Relaxed structures from a DFT study of HfCp2Me2 adsorbed on α-cristobalite SiO2(101) with 4.9 single silanols per nm²

They can include metastable forms and reference structures, such as a clean host or a free molecule. Learned potentials proposed many of the starting structures, and made any amorphous part.

A slab (C12H32HfO64Si32), relaxed in r2SCAN+rVV10 with the first 40 atoms held:
141
Lattice="12.8567 0 0 -2.0524 12.6918 0 0 0 29" pbc="T T F"
H 7.08 2.814 5
H 3.353 5.987 5
H -0.375 9.16 5
H 8.755 12.333 5
H 1.73 0.184 5.474
H 10.859 3.357 5.474
H 7.132 6.53 5.474
H 3.405 9.703 5.474
O 5.86 1.102 6.332
O 2.133 4.275 6.332
O 11.262 7.448 6.332
O 7.535 10.621 6.332
Si 6.589 2.542 6.355
Si 2.862 5.715 6.355
Si -0.866 8.888 6.355
Si 8.264 12.061 6.355
Si 2.254 0.294 6.843
O 9.267 0.518 6.773
Si 11.383 3.467 6.843
O 5.539 3.691 6.773
Si 7.656 6.64 6.843
O 1.812 6.864 6.773
Si 3.929 9.813 6.843
O 10.941 10.037 6.773
O 0 2.816 6.898
O 9.129 5.989 6.898
O 5.402 9.162 6.898
O 1.675 12.335 6.898
Si 5.232 0.017 7.345
O 2.383 1.84 7.29
Si 1.505 3.19 7.345
O 11.512 5.013 7.29
Si 10.634 6.363 7.345
O 7.785 8.186 7.29
Si 6.907 9.536 7.345
O 4.058 11.358 7.29
O 7.806 2.577 7.414
O 4.078 5.75 7.414
O 0.351 8.923 7.414
O 9.48 12.096 7.414
Si 1.647 8.065 7.84
Si 10.783 11.241 7.847
Si 9.104 1.719 7.858
O 10.408 2.672 7.864
Si 5.374 4.893 7.855
O 6.681 5.843 7.865
O 2.954 9.016 7.867
O -0.773 12.196 7.862
O 5.268 0.668 8.821
O 1.526 3.835 8.821
O 10.661 6.976 8.837
O 6.95 10.126 8.85
O 1.408 7.469 9.318
O 10.614 10.665 9.343
O 8.91 1.161 9.363
O 5.139 4.347 9.357
O 0.085 2.156 10.231
O 1.806 11.646 10.199
Si 4.619 0.385 10.264
Si 0.869 3.572 10.266
O 9.201 5.329 10.284
Si 10.013 6.731 10.292
O 5.529 8.444 10.294
Si 6.317 9.859 10.309
O 3.579 1.558 10.637
O -0.154 4.77 10.619
O 9.016 7.954 10.632
O 5.296 11.07 10.634
Si 1.942 7.656 10.826
Si 9.394 1.343 10.901
Si 5.648 4.493 10.888
Si -1.747 10.888 10.867
O 7.122 3.862 11.021
O 3.398 6.987 10.988
O 10.873 0.733 11.105
O -0.274 10.265 11.108
O 2.097 9.219 11.211
O 9.486 2.898 11.329
Si 1.282 10.61 11.33
O -1.633 12.45 11.25
O 5.782 0.377 11.387
Si 12.414 1.12 11.368
O 2.041 3.578 11.376
Si 8.641 4.273 11.387
O 5.757 6.038 11.366
O 11.176 6.724 11.418
Si 4.909 7.415 11.378
O 7.457 9.853 11.457
O 8.365 0.519 11.844
Si 3.341 2.703 11.762
O 4.628 3.676 11.843
Si -0.34 5.89 11.774
O 0.906 6.924 11.824
Si 8.835 9.069 11.798
O 10.063 10.119 11.816
Si 5.049 12.209 11.758
O -0.274 1.795 12.837
O 4.987 8.195 12.803
O 1.521 11.262 12.806
O 8.824 4.878 12.879
H 8.594 5.797 13.053
H 2.439 11.281 13.116
H 0.629 1.891 13.169
O 2.958 2.022 13.189
O -0.42 5.224 13.248
O 8.721 8.333 13.238
H -0.408 8.669 13.213
O 4.684 11.489 13.177
H 11.936 4.406 13.34
H 5.09 10.628 13.331
H 3.385 1.196 13.433
H 4.45 7.885 13.543
H 2.143 8.673 13.564
H 9.474 8.423 13.838
C -0.893 8.876 14.153
H -0.89 11.098 14.235
H 1.234 6.386 14.648
C 2.293 8.349 14.582
C -1.166 10.155 14.684
H 11.538 6.835 14.945
C 11.473 7.905 15.07
C 1.802 7.149 15.16
H 3.451 10.038 15.471
C 2.984 9.072 15.587
H 1.369 11.698 15.573
C 11.035 9.983 15.924
C 10.892 8.599 16.16
Hf 0.531 9.044 16.187
C 2.178 7.145 16.52
C 1.087 11.191 16.504
H 10.726 10.774 16.59
C 2.902 8.33 16.784
H 0.248 11.753 16.928
H 10.447 8.148 17.032
H 1.936 6.381 17.243
H 1.934 11.286 17.191
H 3.296 8.63 17.743
C 0.1 8.561 18.328
H -0.249 7.536 18.496
H -0.675 9.227 18.721
H 0.995 8.694 18.944

A slab (C12H32HfO64Si32), relaxed in r2SCAN+rVV10 with the first 40 atoms held:
141
Lattice="12.8567 0 0 -2.0524 12.6918 0 0 0 29" pbc="T T F"
H 7.08 2.814 5
H 3.353 5.987 5
H -0.375 9.16 5
H 8.755 12.333 5
H 1.73 0.184 5.474
H 10.859 3.357 5.474
H 7.132 6.53 5.474
H 3.405 9.703 5.474
O 5.86 1.102 6.332
O 2.133 4.275 6.332
O 11.262 7.448 6.332
O 7.535 10.621 6.332
Si 6.589 2.542 6.355
Si 2.862 5.715 6.355
Si -0.866 8.888 6.355
Si 8.264 12.061 6.355
Si 2.254 0.294 6.843
O 9.267 0.518 6.773
Si 11.383 3.467 6.843
O 5.539 3.691 6.773
Si 7.656 6.64 6.843
O 1.812 6.864 6.773
Si 3.929 9.813 6.843
O 10.941 10.037 6.773
O 0 2.816 6.898
O 9.129 5.989 6.898
O 5.402 9.162 6.898
O 1.675 12.335 6.898
Si 5.232 0.017 7.345
O 2.383 1.84 7.29
Si 1.505 3.19 7.345
O 11.512 5.013 7.29
Si 10.634 6.363 7.345
O 7.785 8.186 7.29
Si 6.907 9.536 7.345
O 4.058 11.358 7.29
O 7.806 2.577 7.414
O 4.078 5.75 7.414
O 0.351 8.923 7.414
O 9.48 12.096 7.414
Si 9.106 1.721 7.853
O 10.409 2.674 7.866
Si 5.373 4.892 7.851
O 6.682 5.841 7.866
Si 1.652 8.065 7.851
O 2.953 9.022 7.862
Si 10.778 11.237 7.854
O -0.774 12.191 7.864
O 5.245 0.643 8.836
O 1.514 3.838 8.819
O 10.676 6.985 8.832
O 6.963 10.176 8.82
O 5.132 4.332 9.347
O 1.478 7.483 9.345
O 8.914 1.165 9.361
O 10.573 10.664 9.351
O 5.53 8.461 10.201
Si 6.292 9.89 10.25
Si 4.6 0.4 10.295
O 0.118 2.15 10.264
Si 0.874 3.585 10.273
O 9.253 5.311 10.262
Si 10.039 6.729 10.289
O 1.749 11.686 10.28
O -0.158 4.772 10.632
O 9.008 7.932 10.613
O 5.247 11.08 10.567
O 3.609 1.613 10.669
Si 9.395 1.343 10.896
Si 5.666 4.507 10.864
Si 1.965 7.7 10.875
Si 11.066 10.852 10.884
O 7.136 3.859 10.989
O 10.876 0.753 11.122
O 3.442 7.09 11.113
O -0.321 10.224 11.085
O 2.085 9.266 11.244
O 9.473 2.893 11.35
O 5.81 6.062 11.284
O -1.671 12.414 11.277
O 5.785 0.385 11.406
Si 12.426 1.111 11.387
O 2.064 3.627 11.361
Si 8.65 4.286 11.359
O 11.191 6.747 11.418
Si 4.989 7.45 11.355
O 7.437 9.915 11.391
Si 1.213 10.618 11.383
Si 5.045 12.186 11.728
O 8.369 0.495 11.826
Si 3.357 2.763 11.786
Si -0.328 5.903 11.79
O 0.921 6.928 11.827
Si 8.764 9.055 11.753
O 10.021 10.067 11.841
O 4.662 3.724 11.864
O 8.788 5.085 12.77
O 5.215 8.179 12.802
O -0.256 1.786 12.859
O 1.343 11.244 12.875
H 6.121 8.139 13.143
O 4.767 11.426 13.142
H 0.648 1.832 13.2
O 2.939 2.143 13.221
H 6.784 2.152 13.201
O -0.445 5.221 13.249
O 8.413 8.327 13.168
H 4.959 10.479 13.162
H 12.141 4.298 13.286
H 8.785 7.446 13.297
H 2.226 11.313 13.254
H 8.522 4.615 13.57
H 3.534 1.574 13.73
H 9.265 1.604 14.082
C 7.272 2.598 14.053
H 5.19 0.592 14.358
C 8.576 2.309 14.519
H 5.718 3.999 14.809
C 6.712 3.586 14.899
H 6.752 11.964 14.96
C 5.054 0.942 15.389
H 4.463 1.866 15.38
C 8.818 3.116 15.661
H 4.361 11.125 15.807
H 4.491 0.181 15.934
C 7.667 3.911 15.887
C 6.339 12.128 15.944
H 9.727 3.137 16.242
Hf 7.04 1.486 16.302
C 5.08 11.672 16.395
H 7.533 4.621 16.688
C 9.009 0.136 17.012
H 9.985 0.595 16.986
C 4.912 12.101 17.73
H 5.545 3.333 17.813
C 8.125 0.118 18.114
C 6.221 2.522 18.108
H 4.036 11.944 18.34
H 5.651 1.822 18.727
H 6.982 2.967 18.758
H 8.293 0.585 19.072

A slab (C12H32HfO64Si32), relaxed in r2SCAN+rVV10 with the first 40 atoms held:
141
Lattice="12.8567 0 0 -2.0524 12.6918 0 0 0 29" pbc="T T F"
H 7.08 2.814 5
H 3.353 5.987 5
H -0.375 9.16 5
H 8.755 12.333 5
H 1.73 0.184 5.474
H 10.859 3.357 5.474
H 7.132 6.53 5.474
H 3.405 9.703 5.474
O 5.86 1.102 6.332
O 2.133 4.275 6.332
O 11.262 7.448 6.332
O 7.535 10.621 6.332
Si 6.589 2.542 6.355
Si 2.862 5.715 6.355
Si -0.866 8.888 6.355
Si 8.264 12.061 6.355
Si 2.254 0.294 6.843
O 9.267 0.518 6.773
Si 11.383 3.467 6.843
O 5.539 3.691 6.773
Si 7.656 6.64 6.843
O 1.812 6.864 6.773
Si 3.929 9.813 6.843
O 10.941 10.037 6.773
O 0 2.816 6.898
O 9.129 5.989 6.898
O 5.402 9.162 6.898
O 1.675 12.335 6.898
Si 5.232 0.017 7.345
O 2.383 1.84 7.29
Si 1.505 3.19 7.345
O 11.512 5.013 7.29
Si 10.634 6.363 7.345
O 7.785 8.186 7.29
Si 6.907 9.536 7.345
O 4.058 11.358 7.29
O 7.806 2.577 7.414
O 4.078 5.75 7.414
O 0.351 8.923 7.414
O 9.48 12.096 7.414
Si 9.101 1.718 7.85
Si 1.647 8.066 7.849
O 10.409 2.668 7.866
Si 5.378 4.894 7.851
O 6.681 5.847 7.864
O 2.954 9.015 7.866
Si 10.781 11.241 7.854
O -0.773 12.195 7.863
O 5.267 0.656 8.823
O 1.556 3.799 8.839
O 10.643 6.994 8.831
O 6.949 10.154 8.833
O 8.864 1.138 9.338
O 1.413 7.498 9.342
O 5.181 4.335 9.353
O 10.603 10.698 9.365
O 1.819 11.624 10.222
Si 4.62 0.369 10.267
O 0.078 2.146 10.252
Si 0.902 3.541 10.286
O 9.249 5.302 10.274
Si 10.006 6.734 10.289
O 5.522 8.473 10.262
Si 6.307 9.889 10.285
O 3.572 1.545 10.62
O -0.108 4.754 10.613
O 5.278 11.091 10.612
O 8.986 7.929 10.655
Si 9.377 1.312 10.861
Si 5.675 4.516 10.885
Si 1.937 7.666 10.863
Si 11.088 10.883 10.9
O 10.85 0.664 11.006
O 3.407 7.021 11.002
O 7.145 3.889 11.083
O -0.289 10.281 11.114
Si 12.361 1.106 11.348
O 9.517 2.869 11.268
O 5.776 6.068 11.325
O 2.068 9.218 11.293
O -1.678 12.439 11.346
O 5.783 0.391 11.389
O 2.05 3.513 11.428
Si 8.685 4.253 11.381
O 11.192 6.744 11.388
Si 4.926 7.442 11.36
O 7.461 9.901 11.414
Si 1.263 10.616 11.37
O 8.364 0.52 11.843
Si 3.4 2.674 11.771
O 4.633 3.713 11.819
Si -0.356 5.876 11.754
O 0.913 6.878 11.84
Si 8.8 9.07 11.801
O 10.056 10.083 11.84
Si 5.042 12.212 11.756
O 12.486 1.905 12.769
O 5.085 8.217 12.783
O 1.468 11.324 12.825
O 8.813 4.898 12.865
O 3.288 1.986 13.233
H -0.468 4.19 13.203
O -0.653 5.138 13.174
H 9.698 5.095 13.193
H 2.377 11.347 13.156
O 4.696 11.482 13.17
H 3.134 1.035 13.264
H 2.518 5.309 13.265
O 8.694 8.43 13.28
H 5.058 10.595 13.29
H 8.052 7.729 13.418
H 12.441 1.414 13.593
H 4.634 7.842 13.555
C 3.03 5.825 14.061
H 1.9 7.738 14.208
H 1.345 3.342 14.284
C 2.718 7.119 14.541
H 4.634 4.391 14.64
C 4.151 5.345 14.788
C 1.308 3.424 15.359
C 3.642 7.436 15.568
C 4.528 6.342 15.715
H -0.107 6.976 15.718
H -0.654 4.395 15.772
H 3.274 2.556 15.934
C 0.257 3.951 16.143
C 2.342 3.007 16.237
H 3.636 8.332 16.17
Hf 2.232 5.488 16.399
H 5.331 6.274 16.432
C 0.548 6.947 16.596
H 0.925 7.965 16.746
C 0.64 3.86 17.5
H -0.084 6.696 17.454
C 1.92 3.27 17.56
H 0.067 4.215 18.344
C 3.167 5.873 18.396
H 2.488 3.082 18.457
H 3.483 6.918 18.482
H 4.049 5.258 18.606
H 2.448 5.676 19.198
